Relaxed structures from a DFT study of HI adsorbed on Al-terminated θ-CuAl2(001) precovered with 10.9 F per nm²

They can include metastable forms and reference structures, such as a clean host or a free molecule. Learned potentials proposed many of the starting structures, and made any amorphous part.

A slab (Al64Cu24F16HI), relaxed in rev-vdW-DF2 with the first 48 atoms held:
106
Lattice="12.0884 0 0 0 12.0884 0 0 0 25" pbc="T T F"
Al 3.979 0.957 6
Al 10.023 0.957 6
Al 0.957 2.065 6
Al 7.001 2.065 6
Al 5.088 3.979 6
Al 11.132 3.979 6
Al 2.065 5.088 6
Al 8.11 5.088 6
Al 3.979 7.001 6
Al 10.023 7.001 6
Al 0.957 8.11 6
Al 7.001 8.11 6
Al 5.088 10.023 6
Al 11.132 10.023 6
Al 2.065 11.132 6
Al 8.11 11.132 6
Cu 0 0 7.218
Cu 6.044 0 7.218
Cu 3.022 3.022 7.218
Cu 9.066 3.022 7.218
Cu 0 6.044 7.218
Cu 6.044 6.044 7.218
Cu 3.022 9.066 7.218
Cu 9.066 9.066 7.218
Al 2.065 0.957 8.435
Al 8.11 0.957 8.435
Al 5.088 2.065 8.435
Al 11.132 2.065 8.435
Al 0.957 3.979 8.435
Al 7.001 3.979 8.435
Al 3.979 5.088 8.435
Al 10.023 5.088 8.435
Al 2.065 7.001 8.435
Al 8.11 7.001 8.435
Al 5.088 8.11 8.435
Al 11.132 8.11 8.435
Al 0.957 10.023 8.435
Al 7.001 10.023 8.435
Al 3.979 11.132 8.435
Al 10.023 11.132 8.435
Cu 0 0 9.653
Cu 6.044 0 9.653
Cu 3.022 3.022 9.653
Cu 9.066 3.022 9.653
Cu 0 6.044 9.653
Cu 6.044 6.044 9.653
Cu 3.022 9.066 9.653
Cu 9.066 9.066 9.653
Al 2.068 5.098 10.725
Al 8.212 5.194 10.74
Al 5.161 9.898 10.748
Al 11.22 9.971 10.75
Al 3.952 0.913 10.784
Al 5.159 3.872 10.756
Al 0.959 8.065 10.846
Al 2.006 11.117 10.8
Al 8.133 11.164 10.773
Al 10.091 1.075 10.863
Al 0.997 2.067 10.901
Al 11.166 3.976 10.861
Al 3.996 7.062 10.861
Al 10.095 7.088 10.899
Al 7.111 1.921 10.977
Al 7.11 8.001 11.004
Cu 0.038 0.046 12.115
Cu 3.111 2.949 12.104
Cu 5.994 5.979 12.081
Cu 12.055 6.065 12.121
Cu 2.853 9.073 12.117
Cu 9.147 9.096 12.088
Cu 6.067 11.977 12.129
Cu 9.138 3.087 12.162
Al 9.942 11.306 12.805
Al 7.01 3.957 12.859
Al 3.803 5.174 12.896
Al 3.916 11.133 12.866
Al 1.193 4.184 13.21
Al 6.941 9.966 13.176
Al 5.07 1.824 13.289
Al 2.059 7.04 13.295
Al 10.308 4.877 13.426
Al 11.973 1.976 13.647
Al 11.466 7.881 13.646
Al 1.329 10.512 13.557
Al 2.55 1.066 13.752
F 8.983 6.089 13.805
F 5.614 8.91 14.013
F 11.899 9.573 14.034
F 9.059 0.077 14.147
Al 8.644 7.883 14.124
F 6.026 3.124 14.154
Al 5.651 7.103 14.165
Al 9.054 1.912 14.271
F 0.885 7.46 14.677
F 7.93 9.559 14.717
F 4.022 1.569 14.802
F 1.232 1.479 14.886
F 10.729 1.807 14.955
F 10.219 7.884 15.022
F 10.559 4.563 15.094
F 7.244 7.199 15.054
F 1.726 10.863 15.172
F 4.586 6.729 15.409
F 8.066 2.18 15.58
H 0.038 4.552 16.253
I 1.671 4.586 16.432

A slab (Al64Cu24F16HI), relaxed in rev-vdW-DF2 with the first 48 atoms held:
106
Lattice="12.0884 0 0 0 12.0884 0 0 0 25" pbc="T T F"
Al 3.979 0.957 6
Al 10.023 0.957 6
Al 0.957 2.065 6
Al 7.001 2.065 6
Al 5.088 3.979 6
Al 11.132 3.979 6
Al 2.065 5.088 6
Al 8.11 5.088 6
Al 3.979 7.001 6
Al 10.023 7.001 6
Al 0.957 8.11 6
Al 7.001 8.11 6
Al 5.088 10.023 6
Al 11.132 10.023 6
Al 2.065 11.132 6
Al 8.11 11.132 6
Cu 0 0 7.218
Cu 6.044 0 7.218
Cu 3.022 3.022 7.218
Cu 9.066 3.022 7.218
Cu 0 6.044 7.218
Cu 6.044 6.044 7.218
Cu 3.022 9.066 7.218
Cu 9.066 9.066 7.218
Al 2.065 0.957 8.435
Al 8.11 0.957 8.435
Al 5.088 2.065 8.435
Al 11.132 2.065 8.435
Al 0.957 3.979 8.435
Al 7.001 3.979 8.435
Al 3.979 5.088 8.435
Al 10.023 5.088 8.435
Al 2.065 7.001 8.435
Al 8.11 7.001 8.435
Al 5.088 8.11 8.435
Al 11.132 8.11 8.435
Al 0.957 10.023 8.435
Al 7.001 10.023 8.435
Al 3.979 11.132 8.435
Al 10.023 11.132 8.435
Cu 0 0 9.653
Cu 6.044 0 9.653
Cu 3.022 3.022 9.653
Cu 9.066 3.022 9.653
Cu 0 6.044 9.653
Cu 6.044 6.044 9.653
Cu 3.022 9.066 9.653
Cu 9.066 9.066 9.653
Al 11.165 3.918 10.69
Al 8.129 5.13 10.72
Al 2.159 11.192 10.714
Al 8.159 11.21 10.744
Al 3.97 0.961 10.808
Al 0.941 2.045 10.758
Al 5.151 3.902 10.766
Al 2.199 5.182 10.779
Al 10.031 7.046 10.803
Al 5.111 9.939 10.776
Al 11.179 10.007 10.813
Al 7.073 1.971 10.936
Al 7.066 8.023 10.921
Al 1.051 8.067 10.919
Al 10.048 1.048 10.968
Al 4.079 7.07 11.037
Cu 12.061 0.055 12.091
Cu 2.964 2.912 12.108
Cu 9.017 3.12 12.056
Cu 0.119 6.092 12.107
Cu 9.163 9.123 12.131
Cu 5.896 11.997 12.052
Cu 6.067 5.96 12.164
Cu 3.093 9.091 12.194
Al 0.82 3.884 12.815
Al 10.129 5.213 12.848
Al 6.957 9.951 12.88
Al 1.003 10.07 12.875
Al 9.841 11.252 13.114
Al 1.979 0.952 13.217
Al 5.255 2.047 13.16
Al 4.191 4.759 13.158
Al 11.136 7.977 13.286
Al 7.694 4.698 13.446
Al 4.371 10.771 13.591
Al 8.55 7.274 13.694
Al 5.795 7.854 13.737
F 8.512 0.179 13.962
Al 8.328 2.017 14.077
F 11.894 3.043 14.071
Al 2.893 7.581 14.09
Al 11.413 1.24 14.182
F 3.099 5.735 14.197
F 0.007 9.254 14.169
F 3.137 12.053 14.16
F 4.912 3.535 14.339
F 6.576 1.66 14.464
F 10.771 11.663 14.72
F 10.034 7.699 14.761
F 0.968 1.069 14.898
F 7.24 7.498 14.943
F 9.916 1.922 15.047
F 7.871 3.669 14.955
F 4.51 7.633 14.972
F 4.728 10.367 15.197
F 1.775 7.71 15.333
I 0.228 5.399 16.647
H 11.465 4.128 17.216

A slab (Al64Cu24F16HI), relaxed in rev-vdW-DF2 with the first 48 atoms held:
106
Lattice="12.0884 0 0 0 12.0884 0 0 0 25" pbc="T T F"
Al 3.979 0.957 6
Al 10.023 0.957 6
Al 0.957 2.065 6
Al 7.001 2.065 6
Al 5.088 3.979 6
Al 11.132 3.979 6
Al 2.065 5.088 6
Al 8.11 5.088 6
Al 3.979 7.001 6
Al 10.023 7.001 6
Al 0.957 8.11 6
Al 7.001 8.11 6
Al 5.088 10.023 6
Al 11.132 10.023 6
Al 2.065 11.132 6
Al 8.11 11.132 6
Cu 0 0 7.218
Cu 6.044 0 7.218
Cu 3.022 3.022 7.218
Cu 9.066 3.022 7.218
Cu 0 6.044 7.218
Cu 6.044 6.044 7.218
Cu 3.022 9.066 7.218
Cu 9.066 9.066 7.218
Al 2.065 0.957 8.435
Al 8.11 0.957 8.435
Al 5.088 2.065 8.435
Al 11.132 2.065 8.435
Al 0.957 3.979 8.435
Al 7.001 3.979 8.435
Al 3.979 5.088 8.435
Al 10.023 5.088 8.435
Al 2.065 7.001 8.435
Al 8.11 7.001 8.435
Al 5.088 8.11 8.435
Al 11.132 8.11 8.435
Al 0.957 10.023 8.435
Al 7.001 10.023 8.435
Al 3.979 11.132 8.435
Al 10.023 11.132 8.435
Cu 0 0 9.653
Cu 6.044 0 9.653
Cu 3.022 3.022 9.653
Cu 9.066 3.022 9.653
Cu 0 6.044 9.653
Cu 6.044 6.044 9.653
Cu 3.022 9.066 9.653
Cu 9.066 9.066 9.653
Al 3.925 0.898 10.628
Al 2.069 5.186 10.675
Al 8.151 5.162 10.734
Al 5.274 9.894 10.724
Al 11.254 9.921 10.714
Al 2.081 11.086 10.744
Al 0.95 2.06 10.842
Al 6.998 2.076 10.785
Al 5.099 3.929 10.768
Al 11.08 3.966 10.821
Al 10.023 7.027 10.826
Al 3.993 7.057 10.798
Al 8.308 11.205 10.764
Al 10.219 1.086 11.028
Al 1.04 8.02 11.067
Al 7.131 7.979 11.063
Cu 6.338 0.003 12.123
Cu 3.013 3.08 12.098
Cu 9.02 3.099 12.107
Cu 5.886 6.009 12.115
Cu 11.88 6.006 12.144
Cu 3.161 9.026 12.087
Cu 9.181 9.037 12.079
Cu 0.223 0.018 12.23
Al 0.837 3.925 12.823
Al 3.678 5.259 12.832
Al 4.212 11.245 12.823
Al 6.938 3.991 12.922
Al 5.014 1.892 12.965
Al 8.338 0.988 13.097
Al 10.508 10.809 13.117
Al 2.452 1.005 13.168
Al 7.296 10.186 13.223
Al 1.751 10.509 13.363
Al 10.025 4.876 13.465
Al 11.361 7.877 13.649
Al 5.399 7.726 13.729
F 8.676 6.074 13.858
F 5.764 9.492 14.047
F 5.911 3.016 14.144
Al 8.497 7.858 14.134
F 9.383 11.843 14.122
F 0.069 2.992 14.191
F 2.72 6.083 14.152
Al 2.458 7.945 14.165
Al 12.064 1.198 14.321
F 11.421 9.676 14.277
F 0.765 7.562 14.744
F 8.106 9.571 14.823
F 1.708 1.217 14.886
F 6.865 7.404 14.86
F 10.081 7.709 15.014
F 4.09 7.87 15.045
F 2.031 9.646 14.957
F 10.334 4.57 15.095
F 11.229 0.908 15.753
I 7.931 1.726 16.245
H 9.538 1.375 16.329

A slab (Al64Cu24F16), relaxed in rev-vdW-DF2 with the first 48 atoms held:
104
Lattice="12.0884 0 0 0 12.0884 0 0 0 25" pbc="T T F"
Al 3.979 0.957 6
Al 10.023 0.957 6
Al 0.957 2.065 6
Al 7.001 2.065 6
Al 5.088 3.979 6
Al 11.132 3.979 6
Al 2.065 5.088 6
Al 8.11 5.088 6
Al 3.979 7.001 6
Al 10.023 7.001 6
Al 0.957 8.11 6
Al 7.001 8.11 6
Al 5.088 10.023 6
Al 11.132 10.023 6
Al 2.065 11.132 6
Al 8.11 11.132 6
Cu 0 0 7.218
Cu 6.044 0 7.218
Cu 3.022 3.022 7.218
Cu 9.066 3.022 7.218
Cu 0 6.044 7.218
Cu 6.044 6.044 7.218
Cu 3.022 9.066 7.218
Cu 9.066 9.066 7.218
Al 2.065 0.957 8.435
Al 8.11 0.957 8.435
Al 5.088 2.065 8.435
Al 11.132 2.065 8.435
Al 0.957 3.979 8.435
Al 7.001 3.979 8.435
Al 3.979 5.088 8.435
Al 10.023 5.088 8.435
Al 2.065 7.001 8.435
Al 8.11 7.001 8.435
Al 5.088 8.11 8.435
Al 11.132 8.11 8.435
Al 0.957 10.023 8.435
Al 7.001 10.023 8.435
Al 3.979 11.132 8.435
Al 10.023 11.132 8.435
Cu 0 0 9.653
Cu 6.044 0 9.653
Cu 3.022 3.022 9.653
Cu 9.066 3.022 9.653
Cu 0 6.044 9.653
Cu 6.044 6.044 9.653
Cu 3.022 9.066 9.653
Cu 9.066 9.066 9.653
Al 5.144 3.898 10.73
Al 2.073 5.091 10.73
Al 5.21 9.857 10.726
Al 2.03 11.135 10.748
Al 3.973 0.944 10.77
Al 10.095 1.073 10.824
Al 11.169 3.952 10.825
Al 8.187 5.182 10.764
Al 11.211 9.995 10.799
Al 8.133 11.166 10.763
Al 7.072 1.934 10.904
Al 0.995 2.062 10.878
Al 3.999 7.04 10.884
Al 10.069 7.088 10.892
Al 0.936 8.064 10.854
Al 7.147 7.964 11.07
Cu 0.039 0.029 12.111
Cu 3.139 2.933 12.109
Cu 9.073 3.062 12.088
Cu 5.982 5.933 12.118
Cu 12.001 6.058 12.13
Cu 2.851 9.024 12.121
Cu 9.178 9.133 12.126
Cu 6.067 11.997 12.103
Al 3.899 11.155 12.74
Al 9.868 11.45 12.837
Al 6.939 3.829 12.872
Al 3.792 5.121 12.962
Al 1.163 4.181 13.139
Al 6.982 10.04 13.187
Al 10.146 4.918 13.255
Al 2.022 6.987 13.316
Al 4.891 1.707 13.388
Al 1.263 10.425 13.401
Al 0.314 1.826 13.73
Al 11.439 7.889 13.678
F 8.971 6.114 13.932
F 5.629 9.013 13.994
F 9.144 0.358 14.135
Al 5.614 7.197 14.12
F 6.012 2.931 14.171
Al 8.629 7.935 14.164
F 11.972 9.553 14.187
Al 9.386 2.284 14.427
Al 2.78 0.327 14.629
F 0.843 7.367 14.713
F 7.947 9.625 14.749
F 10.166 4.058 14.822
F 11.05 1.737 14.934
F 1.518 1.456 15.132
F 7.192 7.274 15.053
F 10.202 7.924 15.074
F 4.186 1.292 15.179
F 1.791 10.997 15.183
F 4.498 6.929 15.348
F 8.303 2.337 15.692
